Relaxed structures: I41/amd TaBO4(100) on F-43m AlAs(110)

2 cells of TaBO4(100) on 3 of AlAs(110), with [001] along [001]; the film is strained by +3.3% and −3.1% in the plane and −0.6% along its normal. The learned potential PET-MAD placed the film on the substrate, for up to three pairs of terminations. DFT then relaxed up to 6 Å on each side of the interface, with the rest of the substrate held and the rest of the film rigid, and the same atoms of each slab alone.

The interface (27 Al, 27 As, 24 B, 96 O and 24 Ta atoms), relaxed in r2SCAN+rVV10:
198
Lattice="0 5.6672 0 -12.0219 0 0 0 0 50.4" pbc="T T F"
As -10.022 4.08 7.593
As -6.015 4.08 7.593
As -2.008 4.08 7.593
Al -8.018 5.238 8.272
Al -4.011 5.238 8.272
Al -0.003 5.238 8.272
Al -10.018 2.849 9.715
Al -6.01 2.849 9.715
Al -2.003 2.849 9.715
As -8.015 1.425 9.828
As -4.008 1.425 9.828
As -0.001 1.425 9.828
As -10.017 4.222 11.791
As -6.01 4.222 11.791
As -2.003 4.222 11.791
Al -12.02 5.653 11.831
Al -8.013 5.653 11.831
Al -4.006 5.653 11.831
As -8.015 1.417 13.814
As -4.007 1.417 13.814
As 0 1.417 13.814
Al -10.018 2.834 13.814
Al -6.011 2.834 13.814
Al -2.004 2.834 13.814
Al -8.015 0 15.818
Al -4.007 0 15.818
Al 0 0 15.818
As -10.018 4.25 15.818
As -6.011 4.25 15.818
As -2.004 4.25 15.818
As -8.015 1.417 17.821
As -4.007 1.417 17.821
As 0 1.417 17.821
Al -10.018 2.834 17.821
Al -6.011 2.834 17.821
Al -2.004 2.834 17.821
As -1.992 4.249 19.817
As -10.012 4.255 19.812
As -6.014 4.254 19.822
Al -3.993 5.649 19.806
Al -8.015 5.656 19.798
Al 0.001 0.004 19.851
As -12.011 1.437 21.849
As -8.015 1.417 21.792
As -3.982 1.46 21.751
Al -10.049 2.842 21.812
Al -5.991 2.802 21.797
Al -1.965 2.842 21.828
As -1.946 4.382 23.684
Al -8.011 5.582 23.683
Al -4.034 0.144 23.765
As -10.132 4.22 23.788
As -5.853 4.097 23.857
Al -12.018 0.374 24.059
O -1.453 0.821 25.22
O -4.591 1.126 25.216
O -10.766 1.208 25.221
O -7.67 0.667 25.268
B -1.599 1.724 26.32
O -8.712 2.677 26.289
O -2.74 2.683 26.288
O -0.554 2.765 26.335
Ta -10.638 3.115 26.322
Ta -1.65 4.581 26.32
B -10.642 0.323 26.385
B -4.651 0.29 26.41
B -7.661 1.645 26.354
O -6.559 2.616 26.431
Ta -4.659 3.077 26.364
Ta -7.633 4.521 26.437
O -3.596 4.934 26.37
O -11.72 4.964 26.355
O -9.55 4.986 26.481
O -5.749 4.978 26.555
O -1.661 0.744 27.446
O -7.683 0.715 27.495
O -10.639 1.302 27.462
O -4.615 1.284 27.471
O -10.645 3.543 28.327
O -4.642 3.522 28.332
O -1.665 4.109 28.324
O -7.664 4.092 28.35
Ta -1.644 0.288 29.425
Ta -10.665 1.711 29.439
O -6.567 2.136 29.45
O -0.561 2.144 29.422
B -1.646 3.145 29.43
B -10.659 4.52 29.428
B -4.654 4.518 29.435
O -11.745 5.52 29.413
O -9.574 5.514 29.447
O -5.737 5.512 29.427
O -3.567 5.509 29.436
Ta -7.66 0.292 29.454
Ta -4.643 1.699 29.451
O -8.739 2.144 29.463
O -2.73 2.143 29.451
B -7.651 3.122 29.465
O -10.677 3.555 30.548
O -4.666 3.555 30.548
O -7.639 4.107 30.548
O -1.628 4.107 30.548
O -7.664 0.721 31.41
O -1.653 0.721 31.41
O -10.651 1.274 31.409
O -4.64 1.274 31.409
B -10.659 0.306 32.52
B -4.648 0.306 32.52
B -7.656 1.689 32.52
B -1.645 1.689 32.52
O -8.733 2.686 32.517
O -6.564 2.682 32.522
O -2.722 2.686 32.517
O -0.553 2.682 32.522
Ta -10.659 3.125 32.521
Ta -4.648 3.125 32.521
Ta -7.657 4.537 32.52
Ta -1.646 4.537 32.52
O -11.751 4.979 32.524
O -9.582 4.978 32.518
O -5.74 4.979 32.524
O -3.571 4.978 32.518
O -7.671 0.721 33.63
O -1.66 0.721 33.63
O -10.645 1.273 33.63
O -4.634 1.273 33.63
O -10.669 3.554 34.492
O -4.658 3.554 34.492
O -7.645 4.108 34.491
O -1.634 4.108 34.491
Ta -7.654 0.291 35.603
Ta -1.643 0.291 35.603
Ta -10.662 1.704 35.602
Ta -4.651 1.704 35.602
O -8.745 2.145 35.606
O -6.577 2.144 35.6
O -2.734 2.145 35.606
O -0.566 2.144 35.6
B -7.654 3.14 35.602
B -1.643 3.14 35.602
B -10.661 4.523 35.602
B -4.65 4.523 35.602
O -11.738 5.519 35.599
O -9.569 5.515 35.604
O -5.727 5.519 35.599
O -3.558 5.515 35.604
O -10.677 3.555 36.712
O -4.666 3.555 36.712
O -7.639 4.107 36.712
O -1.628 4.107 36.712
O -7.664 0.721 37.574
O -1.653 0.721 37.574
O -10.651 1.274 37.573
O -4.64 1.274 37.573
B -10.657 0.308 38.678
B -4.646 0.308 38.678
B -7.658 1.686 38.679
B -1.647 1.686 38.679
O -8.74 2.678 38.675
O -6.568 2.671 38.676
O -2.729 2.678 38.675
O -0.557 2.671 38.676
Ta -10.661 3.134 38.685
Ta -4.65 3.134 38.685
Ta -7.654 4.528 38.684
Ta -1.643 4.528 38.684
O -11.746 4.99 38.679
O -9.574 4.985 38.675
O -5.735 4.99 38.679
O -3.563 4.985 38.675
O -7.659 0.701 39.799
O -1.648 0.701 39.799
O -10.658 1.295 39.798
O -4.647 1.295 39.798
O -10.66 3.592 40.628
O -4.649 3.592 40.628
O -7.657 4.066 40.628
O -1.646 4.066 40.628
Ta -7.655 0.18 41.725
Ta -1.644 0.18 41.725
Ta -10.66 1.812 41.724
Ta -4.649 1.812 41.724
O -8.716 2.095 41.93
O -6.594 2.094 41.928
O -2.705 2.095 41.93
O -0.583 2.094 41.928
B -7.654 3.152 41.926
B -1.643 3.152 41.926
B -10.661 4.508 41.927
B -4.65 4.508 41.927
O -11.721 5.567 41.927
O -9.599 5.564 41.93
O -5.71 5.567 41.927
O -3.588 5.564 41.93
O -10.662 3.447 42.85
O -4.652 3.447 42.85
O -7.654 4.214 42.849
O -1.643 4.214 42.849

The strained slab of I41/amd TaBO4(100) alone (24 B, 96 O and 24 Ta atoms), relaxed in r2SCAN+rVV10:
144
Lattice="0 5.6672 0 -12.0219 0 0 0 0 30.72" pbc="T T F"
O -7.643 0.6 6.586
O -1.632 0.6 6.585
O -10.649 1.389 6.586
O -4.639 1.389 6.586
B -10.648 0.32 7.512
B -4.638 0.32 7.512
B -7.644 1.67 7.512
B -1.633 1.669 7.512
O -8.701 2.736 7.493
O -6.585 2.735 7.497
O -2.69 2.736 7.494
O -0.574 2.735 7.497
O -11.707 4.922 7.497
O -9.591 4.921 7.494
O -5.696 4.922 7.497
O -3.58 4.921 7.494
Ta -10.649 3.025 7.692
Ta -4.638 3.025 7.692
Ta -7.644 4.632 7.692
Ta -1.633 4.632 7.692
O -7.646 0.768 8.792
O -1.635 0.768 8.793
O -10.646 1.223 8.793
O -4.635 1.223 8.793
O -10.649 3.521 9.622
O -4.638 3.521 9.622
O -7.643 4.137 9.621
O -1.632 4.137 9.621
Ta -7.644 0.301 10.74
Ta -1.633 0.301 10.74
Ta -10.648 1.69 10.74
Ta -4.637 1.69 10.74
O -8.732 2.157 10.745
O -6.556 2.151 10.739
O -2.721 2.157 10.745
O -0.545 2.151 10.739
B -7.64 3.141 10.746
B -1.629 3.141 10.746
B -10.652 4.517 10.746
B -4.641 4.517 10.746
O -11.736 5.508 10.74
O -9.56 5.501 10.746
O -5.725 5.508 10.74
O -3.549 5.501 10.746
O -10.665 3.553 11.848
O -4.654 3.553 11.848
O -7.627 4.105 11.847
O -1.616 4.105 11.847
O -7.652 0.719 12.709
O -1.641 0.719 12.709
O -10.639 1.272 12.709
O -4.628 1.272 12.709
B -10.647 0.304 13.819
B -4.636 0.304 13.819
B -7.644 1.688 13.819
B -1.633 1.688 13.819
O -8.721 2.684 13.816
O -6.552 2.68 13.821
O -2.71 2.684 13.816
O -0.541 2.68 13.821
Ta -10.647 3.123 13.82
Ta -4.636 3.123 13.82
Ta -7.645 4.535 13.82
Ta -1.634 4.535 13.82
O -11.739 4.977 13.824
O -9.57 4.976 13.817
O -5.728 4.977 13.824
O -3.559 4.976 13.817
O -7.659 0.719 14.93
O -1.648 0.719 14.93
O -10.633 1.272 14.929
O -4.622 1.272 14.929
O -10.657 3.552 15.791
O -4.646 3.552 15.791
O -7.633 4.106 15.79
O -1.622 4.106 15.79
Ta -7.642 0.29 16.902
Ta -1.631 0.29 16.902
Ta -10.65 1.702 16.902
Ta -4.639 1.702 16.902
O -8.733 2.143 16.906
O -6.565 2.142 16.899
O -2.722 2.143 16.906
O -0.554 2.142 16.899
B -7.642 3.138 16.901
B -1.631 3.138 16.901
B -10.649 4.521 16.901
B -4.638 4.521 16.901
O -11.726 5.517 16.898
O -9.557 5.513 16.903
O -5.715 5.517 16.898
O -3.546 5.513 16.903
O -10.665 3.553 18.012
O -4.654 3.553 18.012
O -7.627 4.105 18.011
O -1.616 4.105 18.011
O -7.652 0.719 18.873
O -1.641 0.719 18.873
O -10.639 1.272 18.872
O -4.628 1.272 18.872
B -10.645 0.306 19.977
B -4.634 0.306 19.977
B -7.646 1.684 19.978
B -1.635 1.684 19.978
O -8.728 2.676 19.974
O -6.556 2.67 19.976
O -2.717 2.676 19.974
O -0.545 2.67 19.976
Ta -10.649 3.132 19.985
Ta -4.638 3.132 19.985
Ta -7.642 4.526 19.983
Ta -1.631 4.526 19.983
O -11.734 4.988 19.978
O -9.562 4.983 19.974
O -5.723 4.988 19.978
O -3.551 4.983 19.974
O -7.647 0.699 21.098
O -1.636 0.699 21.098
O -10.646 1.293 21.097
O -4.635 1.293 21.097
O -10.648 3.591 21.927
O -4.637 3.591 21.927
O -7.645 4.064 21.927
O -1.634 4.064 21.927
Ta -7.643 0.178 23.024
Ta -1.632 0.178 23.024
Ta -10.648 1.81 23.024
Ta -4.637 1.81 23.024
O -8.704 2.094 23.23
O -6.582 2.093 23.227
O -2.693 2.094 23.23
O -0.571 2.093 23.227
B -7.642 3.15 23.225
B -1.631 3.15 23.225
B -10.649 4.506 23.226
B -4.638 4.506 23.226
O -11.709 5.565 23.226
O -9.587 5.562 23.229
O -5.698 5.565 23.226
O -3.576 5.562 23.229
O -10.651 3.445 24.149
O -4.64 3.445 24.149
O -7.642 4.212 24.148
O -1.631 4.212 24.148
